Relaxed structures from a DFT study of interstitial H near the interface of nitrided SiO2 on the polar faces of 4H-SiC

They can include metastable forms and reference structures, such as a clean host or a free molecule. Learned potentials proposed many of the starting structures, and made any amorphous part.

A periodic cell (C83H4N13O62Si122, charge -1), relaxed in r2SCAN:
284
Lattice="11.0972 0 0 -0.4268 11.089 0 -0.4669 -0.38 26.8402" pbc="T T T"
C 7.983 0.679 0.554
C 2.028 2.061 0.72
C 6.352 6.437 0.693
C 3.329 7.298 0.722
C 0.239 7.945 0.695
C 10.132 2.937 0.803
N 8.462 8.799 0.824
N 5.336 9.628 0.802
N 4.998 1.397 0.928
C 1.224 5.061 0.872
N 2.432 10.258 0.945
N 10.555 10.982 0.902
N 7.105 3.587 0.98
N 4.19 4.282 0.975
N 9.257 5.827 1.008
Si 9.716 1.124 1.307
Si 5.13 7.882 1.292
Si 2.018 8.547 1.332
Si 10.076 9.292 1.279
Si 7.071 9.878 1.295
Si 4.123 10.774 1.343
Si 1.572 0.328 1.37
Si 6.69 1.883 1.35
Si 3.758 2.596 1.367
Si 0.765 3.336 1.427
Si 8.78 4.144 1.429
Si 5.849 4.758 1.426
Si 2.957 5.529 1.43
Si 8.018 7.11 1.387
Si -0.159 6.251 1.467
H 6.673 8.321 1.864
C 9.685 1.135 3.218
C 6.707 1.857 3.249
C 4.963 7.768 3.231
C 1.989 8.501 3.235
C 10.127 9.243 3.211
C 7.133 10.049 3.228
C 4.138 10.737 3.25
C 1.577 0.383 3.261
C 3.71 2.594 3.268
C 0.745 3.335 3.297
C 8.832 4.086 3.302
C 5.855 4.831 3.301
C 2.881 5.56 3.302
C -0.115 6.288 3.322
C 7.994 7.046 3.284
Si 6.694 8.296 3.823
Si 8.836 10.49 3.847
Si 6.275 0.143 3.88
Si 3.289 0.87 3.892
Si 0.297 1.606 3.884
Si 8.405 2.351 3.885
Si 5.427 3.093 3.894
Si 2.452 3.831 3.913
Si 10.546 4.564 3.92
Si 7.56 5.331 3.915
Si 4.579 6.067 3.906
Si 1.594 6.789 3.905
Si 9.69 7.538 3.899
Si 3.706 9.006 3.864
Si 0.719 9.739 3.872
C 6.272 0.138 5.79
C 3.289 0.875 5.793
C 0.299 1.609 5.783
C 8.411 2.35 5.787
C 5.432 3.094 5.792
C 2.446 3.835 5.803
C 10.548 4.57 5.806
C 7.557 5.323 5.805
C 4.579 6.059 5.801
C 1.589 6.792 5.803
C 9.69 7.538 5.796
C 6.696 8.279 5.769
C 3.709 9.008 5.782
C 0.727 9.737 5.778
C 8.839 10.48 5.762
Si 1.581 0.371 6.395
Si 9.688 1.109 6.391
Si 6.705 1.858 6.412
Si 3.727 2.601 6.408
Si 0.734 3.336 6.406
Si 8.832 4.084 6.402
Si 5.852 4.824 6.417
Si 2.877 5.564 6.413
Si -0.128 6.306 6.406
Si 7.975 7.053 6.409
Si 4.999 7.785 6.408
Si 2.009 8.515 6.419
Si 10.118 9.258 6.407
Si 7.127 9.992 6.396
Si 4.14 10.73 6.412
C 1.584 0.366 8.283
C 9.69 1.106 8.278
C 6.706 1.863 8.31
C 3.733 2.604 8.294
C 0.736 3.338 8.294
C 8.828 4.089 8.283
C 5.849 4.822 8.314
C 2.877 5.563 8.299
C -0.133 6.309 8.291
C 7.982 7.045 8.314
C 4.992 7.778 8.313
C 2.005 8.512 8.325
C 10.119 9.261 8.31
C 7.127 9.995 8.303
C 4.139 10.728 8.316
Si -0.117 -0.105 8.932
Si 7.986 0.628 8.931
Si 4.997 1.367 8.938
Si 2.034 2.08 8.887
Si 10.093 2.839 8.867
Si 7.131 3.594 8.934
Si 4.145 4.328 8.946
Si 1.163 5.096 8.89
Si 9.267 5.806 8.93
Si 6.273 6.548 8.941
Si 0.292 8.023 8.95
Si 8.411 8.773 8.936
Si 5.421 9.495 8.943
Si 3.289 7.281 8.954
Si 2.43 10.236 8.953
C 10.086 2.837 10.722
C -0.109 -0.096 10.844
C 7.988 0.634 10.836
C 4.993 1.367 10.839
C 2.044 2.07 10.754
C 7.138 3.598 10.835
C 1.165 5.107 10.757
C 9.272 5.802 10.839
C 6.275 6.546 10.844
C 8.415 8.78 10.838
C 4.147 4.33 10.861
C 3.28 7.272 10.868
C 0.28 8.019 10.866
C 5.414 9.485 10.851
C 2.423 10.23 10.871
Si 0.732 3.336 11.156
Si 9.709 1.145 11.439
Si 6.7 1.874 11.443
Si 8.865 4.065 11.44
Si 7.99 7.049 11.44
Si 1.589 0.396 11.502
Si 3.705 2.601 11.464
Si 5.865 4.824 11.48
Si 2.845 5.542 11.492
Si -0.121 6.278 11.49
Si 4.986 7.753 11.495
Si 1.985 8.497 11.491
Si 10.118 9.282 11.478
Si 7.12 10 11.456
Si 4.14 10.727 11.464
C 0.734 3.329 12.883
C 9.726 1.172 13.343
C 6.685 1.885 13.317
C 7.999 7.059 13.309
C 7.111 10.01 13.348
C 3.689 2.612 13.379
C 8.901 4.051 13.366
C 5.904 4.833 13.401
C 2.825 5.504 13.436
C 4.969 7.724 13.423
C 1.968 8.487 13.38
C 10.113 9.314 13.394
C 4.137 10.713 13.359
C 1.592 0.418 13.501
C -0.128 6.254 13.452
Si 0.358 1.84 13.907
Si 8.406 2.359 13.933
Si 2.213 3.737 13.898
Si -0.374 4.384 13.908
Si 7.662 5.332 13.932
Si 3.685 8.985 13.936
Si 6.256 0.16 13.95
Si 3.334 0.888 14.011
Si 5.423 3.128 13.994
Si 9.677 7.585 13.964
Si 6.699 8.265 13.977
Si 8.805 10.555 13.951
Si 4.552 5.964 14.061
Si 1.567 6.734 14.089
Si 0.718 9.746 14.077
C 0.735 3.302 15.205
O 7.952 5.456 15.55
H 6.712 8.258 15.46
O 3.637 0.968 15.639
O 8.388 2.191 15.576
O 3.49 8.945 15.563
O 8.555 10.738 15.591
N 6.301 0.407 15.697
O 4.551 5.68 15.706
N 9.507 7.781 15.679
N 5.377 3.103 15.759
N 0.738 9.434 15.829
N 1.633 6.799 15.872
Si 7.923 0.753 16.202
Si 5.058 1.462 16.297
H 0.72 3.277 16.295
Si 2.136 8.442 16.302
Si 8.986 6.327 16.441
Si 5.012 4.494 16.738
O 10.356 5.451 16.716
Si -0.62 8.781 16.707
Si 0.613 6.261 17.188
O 6.124 5.171 17.72
O 0.031 7.69 17.734
O 7.915 0.865 17.782
O 3.917 3.927 17.837
O 8.219 6.781 17.761
O 2.596 8.426 17.83
O 9.761 9.695 17.837
O 4.903 1.509 17.914
Si 6.872 6.349 18.532
O 1.165 5.661 18.613
O 5.948 7.672 18.7
O 0.275 0.656 18.836
Si 3.995 2.583 18.756
O 2.509 1.99 18.969
Si 10.008 10.472 19.229
Si 7.617 0.381 19.286
O 6.022 10.337 19.328
Si 2.466 8.857 19.367
O 2.072 10.425 19.375
Si 1.717 0.742 19.579
O 8.997 -0.251 19.797
Si 5.533 8.834 19.755
O 7.434 5.806 19.938
Si 0.68 6.377 20.032
O 3.942 8.777 20.007
O 7.407 1.731 20.143
O 10.138 6.205 20.104
O 1.425 7.841 20.095
O 4.634 2.788 20.214
O -0.377 9.81 20.565
Si 8.804 5.515 20.755
O 8.915 3.886 20.869
O 6.23 8.444 21.15
O 1.413 0.865 21.178
Si 7.909 2.702 21.354
O 1.185 5.661 21.395
Si 5.118 2.589 21.743
Si 0.206 10.672 21.841
O 6.532 3.37 21.911
O 5.441 1.05 22.153
O 8.585 6.142 22.214
O 7.593 10.422 22.161
O 8.647 1.829 22.502
Si 6.611 9.198 22.515
O 3.944 3.075 22.721
O 10.518 0.042 22.776
O 1.262 9.901 22.796
Si 8.961 0.322 23.018
Si 1.284 5.773 23.006
O 5.311 9.793 23.258
Si 5.284 0.224 23.544
O 1.798 4.34 23.519
Si 7.731 6.596 23.491
O 2.355 6.891 23.457
O 7.354 8.155 23.451
O 6.39 5.698 23.613
O -0.107 6.126 23.735
O 3.719 0.214 23.862
Si 3.153 3.633 24.01
Si 2.04 10.343 24.162
O 8.613 -0.006 24.576
O 4.176 4.665 24.708
O 4.606 7.292 24.683
O 6.144 0.861 24.774
Si 5.294 5.823 24.792
O 8.628 6.503 24.809
Si 3.009 7.502 24.803
O 2.583 9.04 24.914
O 1.507 0.116 25.124
O 2.633 2.515 25.052
Si 10.124 6.038 25.109
O -0.061 2.134 25.209
O 8.274 2.348 25.344
O 9.994 4.449 25.448
Si 7.599 0.847 25.542
Si 1.416 1.637 25.689
Si 9.732 2.896 25.829
O 2.55 6.695 26.133
O -0.282 7.136 26.118
O 6.13 5.73 26.153
H 0.801 4.687 26.622

A periodic cell (C83H4N13O62Si122, charge -1), relaxed in r2SCAN:
284
Lattice="11.0972 0 0 -0.4268 11.089 0 -0.4669 -0.38 26.8402" pbc="T T T"
C 8.007 0.728 0.573
C 2.053 2.076 0.712
Si 5.901 4.873 0.749
C 0.227 7.975 0.711
C 10.156 2.96 0.821
C 6.393 6.752 0.804
C 3.321 7.309 0.76
N 5.035 1.427 0.937
N 4.174 4.323 0.913
C 1.235 5.092 0.896
N 8.416 8.846 0.919
N 5.425 9.621 0.904
N 10.575 11.004 0.923
N 7.169 3.617 0.962
N 9.267 5.863 1.028
N 2.479 10.279 0.961
Si 9.752 1.164 1.333
Si 10.076 9.328 1.325
Si 7.129 10.049 1.287
Si 1.607 0.355 1.386
Si 6.712 1.957 1.373
Si 3.787 2.647 1.357
Si 0.79 3.359 1.435
Si 8.072 7.139 1.448
Si 5.056 7.913 1.368
Si 2.023 8.578 1.355
Si 4.167 10.809 1.386
Si 8.796 4.166 1.453
Si 2.976 5.536 1.459
Si -0.14 6.278 1.493
C 9.704 1.166 3.236
C 10.152 9.276 3.239
C 7.148 10.068 3.215
C 1.604 0.416 3.273
C 6.732 1.901 3.257
C 3.734 2.641 3.257
C 0.768 3.366 3.307
C 8.855 4.125 3.317
C 5.882 4.888 3.271
C 2.907 5.595 3.32
C -0.096 6.324 3.343
C 8.014 7.103 3.315
C 4.998 7.833 3.259
C 2.011 8.535 3.254
C 4.16 10.78 3.274
Si 6.295 0.189 3.893
Si 3.314 0.924 3.9
Si 0.321 1.641 3.898
Si 8.425 2.395 3.899
Si 5.461 3.192 3.859
Si 2.478 3.867 3.922
Si 10.564 4.595 3.934
Si 7.535 5.359 3.901
Si 4.638 6.076 3.891
Si 1.619 6.818 3.923
Si 9.712 7.573 3.931
Si 6.717 8.333 3.885
Si 3.725 9.052 3.896
Si 0.744 9.776 3.893
Si 8.857 10.521 3.865
C 6.292 0.174 5.798
C 3.307 0.914 5.8
C 0.317 1.641 5.794
C 8.429 2.386 5.798
C 5.448 3.13 5.785
C 2.464 3.868 5.812
C 10.568 4.602 5.818
C 7.581 5.361 5.811
C 4.594 6.102 5.807
C 1.606 6.826 5.817
C 9.71 7.573 5.818
C 6.713 8.318 5.795
C 3.722 9.046 5.801
C 0.744 9.773 5.794
C 8.853 10.514 5.775
Si 1.6 0.408 6.406
Si 9.704 1.146 6.402
Si 6.717 1.902 6.414
Si 3.752 2.64 6.411
Si 0.754 3.37 6.416
Si 8.847 4.123 6.41
Si 5.87 4.86 6.41
Si 2.899 5.599 6.42
Si -0.109 6.337 6.421
Si 7.996 7.077 6.424
Si 5.007 7.814 6.424
Si 2.023 8.548 6.435
Si 10.135 9.292 6.424
Si 7.143 10.033 6.416
Si 4.156 10.769 6.422
C 1.597 0.398 8.293
C 9.703 1.137 8.287
C 6.719 1.895 8.316
C 3.747 2.636 8.3
C 0.749 3.368 8.304
C 8.841 4.119 8.292
C 5.862 4.853 8.317
C 2.89 5.593 8.308
C -0.119 6.338 8.304
C 7.995 7.076 8.327
C 5.005 7.81 8.324
C 2.017 8.542 8.338
C 10.132 9.292 8.322
C 7.14 10.027 8.316
C 4.152 10.761 8.325
Si -0.105 -0.074 8.942
Si 7.998 0.662 8.94
Si 5.011 1.4 8.944
Si 2.048 2.112 8.894
Si 10.105 2.87 8.877
Si 7.142 3.626 8.939
Si 1.177 5.125 8.9
Si 9.279 5.834 8.941
Si 6.284 6.576 8.949
Si 8.424 8.802 8.948
Si 4.159 4.359 8.95
Si 3.301 7.309 8.964
Si 0.303 8.052 8.961
Si 5.432 9.525 8.953
Si 2.442 10.267 8.961
C 10.094 2.863 10.732
C 7.998 0.66 10.843
C 5.002 1.393 10.845
C 2.052 2.096 10.761
C 7.147 3.624 10.842
C 1.173 5.133 10.767
C 8.424 8.805 10.847
C -0.102 -0.07 10.854
C 4.155 4.356 10.866
C 9.279 5.827 10.85
C 6.283 6.571 10.853
C 3.288 7.298 10.877
C 0.287 8.044 10.876
C 5.424 9.51 10.858
C 2.431 10.256 10.877
Si 0.74 3.361 11.165
Si 9.716 1.17 11.45
Si 6.709 1.899 11.449
Si 7.997 7.073 11.448
Si 1.595 0.421 11.508
Si 3.713 2.628 11.466
Si 8.872 4.089 11.452
Si 5.872 4.848 11.486
Si 2.853 5.567 11.498
Si -0.115 6.302 11.5
Si 4.994 7.777 11.503
Si 1.992 8.522 11.498
Si 10.126 9.306 11.488
Si 7.13 10.024 11.462
Si 4.149 10.751 11.466
C 0.738 3.352 12.892
C 6.691 1.904 13.321
C 8.001 7.08 13.318
C 9.73 1.193 13.355
C 3.693 2.633 13.378
C 8.904 4.072 13.382
C 5.906 4.851 13.406
C 2.829 5.526 13.44
C 4.973 7.744 13.433
C 1.971 8.508 13.388
C 10.116 9.333 13.404
C 7.119 10.029 13.351
C 4.142 10.731 13.357
C 1.593 0.437 13.502
C -0.127 6.276 13.46
Si 6.262 0.176 13.945
Si 0.364 1.861 13.914
Si 8.409 2.378 13.949
Si 2.219 3.758 13.902
Si -0.37 4.406 13.92
Si 7.66 5.353 13.939
Si 3.687 9.004 13.944
Si 3.334 0.906 13.998
Si 5.427 3.144 13.995
Si 9.676 7.605 13.977
Si 6.703 8.286 13.985
Si 8.81 10.574 13.961
Si 4.554 5.981 14.069
Si 1.569 6.753 14.091
Si 0.721 9.765 14.086
C 0.744 3.323 15.214
H 6.715 8.285 15.467
O 3.628 0.974 15.622
O 8.384 2.199 15.593
O 7.926 5.482 15.56
O 3.486 8.961 15.57
O 8.56 10.75 15.602
N 6.303 0.409 15.69
O 4.545 5.68 15.712
N 9.49 7.804 15.693
N 5.379 3.103 15.758
N 0.735 9.446 15.84
N 1.625 6.811 15.872
Si 7.918 0.757 16.213
Si 5.052 1.456 16.274
H 0.731 3.297 16.303
Si 2.133 8.45 16.307
Si 8.961 6.349 16.453
Si 5 4.487 16.74
O 10.333 5.467 16.705
Si -0.627 8.8 16.72
Si 0.595 6.268 17.178
O 6.098 5.162 17.738
O 0.018 7.694 17.735
O 7.892 0.846 17.796
O 3.893 3.898 17.819
O 8.189 6.782 17.78
O 2.597 8.412 17.834
O 4.866 1.462 17.88
O 9.768 9.707 17.863
O 1.132 5.658 18.604
Si 6.842 6.344 18.551
Si 3.966 2.539 18.715
O 5.907 7.658 18.725
O 0.223 0.674 18.909
O 2.476 1.976 18.975
Si 7.581 0.355 19.298
O 5.983 10.316 19.341
Si 9.979 10.466 19.273
Si 2.431 8.848 19.366
O 2.025 10.413 19.351
Si 1.689 0.732 19.605
Si 5.491 8.819 19.782
O 8.524 10.797 19.82
O 7.391 5.805 19.965
Si 0.625 6.378 20.013
O 3.898 8.771 20.034
O 4.679 2.69 20.137
O 10.086 6.151 20.092
O 1.369 7.845 20.075
O 7.362 1.696 20.164
O -0.406 9.802 20.609
Si 8.754 5.488 20.782
O 8.792 3.858 20.94
O 1.436 0.822 21.215
O 6.186 8.425 21.179
Si 7.803 2.653 21.408
O 1.134 5.695 21.382
Si 5.013 2.405 21.685
Si 0.208 10.646 21.884
O 6.385 3.242 21.977
O 5.424 0.892 22.132
O 8.588 6.132 22.242
O 7.628 10.318 22.223
O 8.57 1.767 22.529
O 3.633 2.683 22.471
Si 6.604 9.124 22.561
O 10.523 0.052 22.81
O 1.252 9.853 22.841
Si 8.956 0.278 23.05
Si 1.199 5.699 22.993
O 1.523 4.154 23.341
O 5.331 9.715 23.352
Si 7.711 6.505 23.532
O 2.331 6.724 23.519
O 7.29 8.047 23.499
Si 5.29 0.149 23.574
O 6.44 5.529 23.633
Si 2.914 3.43 23.707
O -0.152 6.137 23.755
O 3.735 0.138 23.928
O 3.956 4.599 23.988
Si 2.069 10.242 24.206
O 8.62 -0.027 24.617
Si 5.177 5.399 24.627
O 6.157 0.848 24.77
O 4.641 6.957 24.779
Si 3.06 7.343 24.82
O 2.554 2.454 24.942
O 8.584 6.425 24.874
O 2.693 8.912 24.866
Si 10.11 6.022 25.144
O 1.538 0.014 25.187
O -0.087 2.04 25.226
O 8.288 2.35 25.349
Si 7.606 0.861 25.544
O 10.046 4.425 25.472
Si 1.407 1.566 25.684
Si 9.75 2.875 25.843
O 5.556 4.543 25.912
O -0.311 7.153 26.136
O 2.536 6.653 26.193
H 0.826 4.721 26.647
H 6.05 6.654 26.595

A periodic cell (C83H4N13O62Si122, charge -1), relaxed in r2SCAN:
284
Lattice="11.0972 0 0 -0.4268 11.089 0 -0.4669 -0.38 26.8402" pbc="T T T"
C 7.988 0.686 0.545
C 2.024 2.067 0.717
C 6.309 6.572 0.716
C 3.284 7.297 0.699
C 0.23 7.974 0.688
C 10.106 2.966 0.814
N 4.987 1.362 0.924
N 7.051 3.522 0.901
C 1.235 5.062 0.863
N 9.338 5.873 0.946
N 8.383 8.79 0.889
N 5.404 9.581 0.867
N 2.45 10.256 0.943
N 10.546 10.982 0.9
N 4.209 4.287 0.977
Si 7.115 10.001 1.25
Si 9.726 1.159 1.308
Si 6.668 1.877 1.333
Si 5.021 7.87 1.269
Si 1.997 8.559 1.328
Si 10.045 9.295 1.292
Si 1.574 0.332 1.36
Si 3.763 2.601 1.359
Si 0.746 3.343 1.424
Si 5.91 4.786 1.439
Si 2.967 5.507 1.421
Si 8.054 7.04 1.4
Si 4.135 10.762 1.365
Si 8.674 4.237 1.47
Si -0.125 6.268 1.454
H 7.565 5.287 1.985
C 9.689 1.126 3.216
C 6.713 1.85 3.24
C 5 7.771 3.195
C 1.999 8.498 3.23
C 10.136 9.241 3.211
C 7.132 10.028 3.186
C 1.583 0.379 3.253
C 3.717 2.586 3.26
C 0.757 3.333 3.295
C 8.867 4.059 3.339
C 5.834 4.814 3.322
C 2.885 5.565 3.294
C -0.109 6.287 3.316
C 7.995 7.077 3.29
C 4.144 10.73 3.255
Si 8.843 10.483 3.839
Si 6.282 0.139 3.873
Si 3.291 0.869 3.887
Si 0.303 1.606 3.88
Si 8.416 2.346 3.886
Si 5.428 3.085 3.894
Si 2.462 3.828 3.906
Si 10.558 4.555 3.921
Si 7.566 5.319 3.863
Si 4.587 6.056 3.9
Si 1.596 6.785 3.902
Si 9.698 7.539 3.899
Si 6.71 8.296 3.853
Si 3.718 9.002 3.859
Si 0.727 9.739 3.868
C 6.28 0.134 5.783
C 3.294 0.872 5.788
C 0.304 1.607 5.779
C 8.414 2.344 5.788
C 5.438 3.087 5.791
C 2.455 3.833 5.797
C 10.56 4.57 5.808
C 7.562 5.323 5.788
C 4.585 6.064 5.795
C 1.595 6.79 5.799
C 9.697 7.535 5.793
C 6.699 8.281 5.77
C 3.716 9.002 5.774
C 0.733 9.736 5.773
C 8.841 10.477 5.754
Si 1.586 0.37 6.392
Si 9.693 1.108 6.388
Si 6.712 1.856 6.411
Si 3.734 2.599 6.405
Si 0.742 3.336 6.402
Si 8.834 4.087 6.39
Si 5.865 4.824 6.405
Si 2.883 5.563 6.408
Si -0.121 6.303 6.405
Si 7.983 7.04 6.401
Si 5 7.782 6.41
Si 2.013 8.512 6.414
Si 10.122 9.255 6.403
Si 7.133 9.995 6.398
Si 4.146 10.727 6.404
C 1.589 0.365 8.28
C 9.695 1.103 8.275
C 6.71 1.861 8.308
C 3.737 2.602 8.291
C 0.742 3.336 8.291
C 8.833 4.088 8.276
C 5.853 4.821 8.307
C 2.882 5.562 8.295
C -0.127 6.309 8.289
C 7.986 7.045 8.308
C 4.998 7.777 8.31
C 2.011 8.511 8.32
C 10.124 9.26 8.305
C 7.132 9.994 8.301
C 4.144 10.726 8.31
Si -0.112 -0.106 8.929
Si 7.991 0.628 8.929
Si 5.002 1.366 8.934
Si 2.039 2.079 8.884
Si 10.097 2.839 8.861
Si 7.136 3.593 8.928
Si 4.151 4.327 8.941
Si 1.168 5.095 8.887
Si 9.271 5.804 8.924
Si 6.278 6.545 8.936
Si 0.297 8.022 8.946
Si 8.417 8.77 8.933
Si 5.425 9.495 8.941
Si 2.435 10.235 8.948
Si 3.293 7.279 8.95
C 10.091 2.837 10.717
C -0.105 -0.096 10.841
C 7.993 0.634 10.833
C 4.996 1.366 10.836
C 2.049 2.069 10.751
C 7.142 3.598 10.83
C 1.169 5.107 10.754
C 9.276 5.802 10.834
C 6.279 6.546 10.84
C 8.419 8.78 10.834
C 5.418 9.485 10.848
C 4.151 4.329 10.857
C 3.284 7.271 10.865
C 0.284 8.019 10.862
C 2.428 10.23 10.867
Si 0.736 3.335 11.152
Si 9.713 1.145 11.435
Si 6.704 1.874 11.439
Si 8.869 4.065 11.435
Si 7.994 7.048 11.435
Si 1.594 0.395 11.499
Si 3.709 2.601 11.461
Si 5.869 4.823 11.475
Si 2.849 5.541 11.488
Si -0.117 6.277 11.486
Si 4.99 7.753 11.491
Si 1.989 8.496 11.487
Si 10.122 9.282 11.475
Si 7.124 10 11.453
Si 4.144 10.727 11.462
C 0.738 3.33 12.88
C 9.729 1.173 13.339
C 6.688 1.885 13.313
C 8.002 7.06 13.305
C 7.114 10.01 13.346
C 3.692 2.612 13.376
C 8.905 4.052 13.361
C 5.908 4.834 13.396
C 2.829 5.505 13.432
C -0.125 6.255 13.448
C 4.972 7.725 13.419
C 1.971 8.487 13.378
C 10.116 9.314 13.39
C 4.14 10.713 13.357
C 1.596 0.418 13.498
Si 6.259 0.161 13.948
Si 0.362 1.84 13.903
Si 8.41 2.361 13.928
Si 2.217 3.738 13.894
Si -0.371 4.385 13.904
Si 7.665 5.333 13.927
Si 3.687 8.985 13.934
Si 8.808 10.556 13.948
Si 3.337 0.889 14.01
Si 5.427 3.13 13.991
Si 9.68 7.585 13.96
Si 6.702 8.265 13.974
Si 4.556 5.965 14.056
Si 1.57 6.734 14.086
Si 0.721 9.747 14.074
C 0.738 3.303 15.202
O 7.953 5.457 15.546
H 6.715 8.258 15.456
O 3.642 0.971 15.639
O 8.392 2.195 15.571
O 3.491 8.945 15.561
O 8.558 10.742 15.587
N 6.304 0.411 15.696
O 4.555 5.685 15.701
N 9.508 7.781 15.675
N 5.381 3.107 15.756
N 0.739 9.434 15.827
N 1.633 6.8 15.871
Si 7.926 0.757 16.197
Si 5.061 1.468 16.297
H 0.723 3.278 16.291
Si 2.136 8.442 16.3
Si 8.986 6.328 16.437
Si 5.014 4.499 16.734
O 10.356 5.452 16.713
Si -0.621 8.783 16.704
Si 0.612 6.263 17.187
O 6.123 5.178 17.719
O 0.031 7.693 17.732
O 7.917 0.874 17.777
O 3.916 3.935 17.832
O 8.22 6.783 17.757
O 2.594 8.428 17.829
O 9.756 9.695 17.832
O 4.909 1.521 17.915
Si 6.871 6.358 18.528
O 1.158 5.663 18.615
O 5.95 7.684 18.69
O 0.277 0.657 18.82
Si 3.995 2.593 18.754
O 2.51 1.993 18.956
Si 10.006 10.478 19.221
Si 7.617 0.393 19.282
O 6.023 10.348 19.324
Si 2.465 8.86 19.365
O 2.072 10.428 19.373
Si 1.717 0.747 19.567
Si 5.534 8.844 19.747
O 8.999 -0.235 19.792
O 7.428 5.822 19.939
Si 0.672 6.383 20.032
O 3.944 8.783 20.001
O 7.404 1.746 20.135
O 10.129 6.225 20.105
O 1.426 7.843 20.096
O 4.618 2.807 20.218
O -0.379 9.819 20.559
Si 8.797 5.532 20.757
O 8.915 3.902 20.864
O 6.231 8.453 21.142
O 1.407 0.877 21.165
Si 7.906 2.719 21.345
O 1.166 5.659 21.396
Si 5.114 2.62 21.745
Si 0.201 10.686 21.831
O 6.532 3.395 21.899
O 5.436 1.08 22.153
O 8.574 6.155 22.218
O 7.589 10.434 22.151
O 8.638 1.843 22.494
Si 6.604 9.213 22.506
O 3.96 3.119 22.741
O 10.513 0.058 22.765
O 1.257 9.92 22.79
Si 8.956 0.336 23.008
Si 1.263 5.789 23.006
O 5.302 9.816 23.24
O 2.309 6.938 23.437
Si 5.277 0.244 23.537
O 1.817 4.379 23.539
Si 7.73 6.617 23.499
O 7.341 8.173 23.451
O 6.393 5.714 23.639
O -0.125 6.13 23.739
O 3.713 0.234 23.855
Si 3.168 3.667 24.034
Si 2.029 10.371 24.156
O 8.605 0.004 24.564
O 4.571 7.329 24.616
O 4.192 4.691 24.749
O 6.136 0.869 24.774
Si 5.282 5.88 24.796
O 8.627 6.54 24.817
Si 2.979 7.533 24.777
O 2.565 9.07 24.921
O 1.496 0.143 25.115
O 2.635 2.538 25.058
Si 10.115 6.05 25.122
O -0.067 2.16 25.214
O 8.271 2.359 25.337
O 9.979 4.461 25.438
Si 7.597 0.866 25.527
Si 1.409 1.662 25.689
Si 9.721 2.914 25.848
O 2.548 6.709 26.111
O -0.272 7.16 26.112
O 6.109 5.916 26.169
H 0.807 4.682 26.612
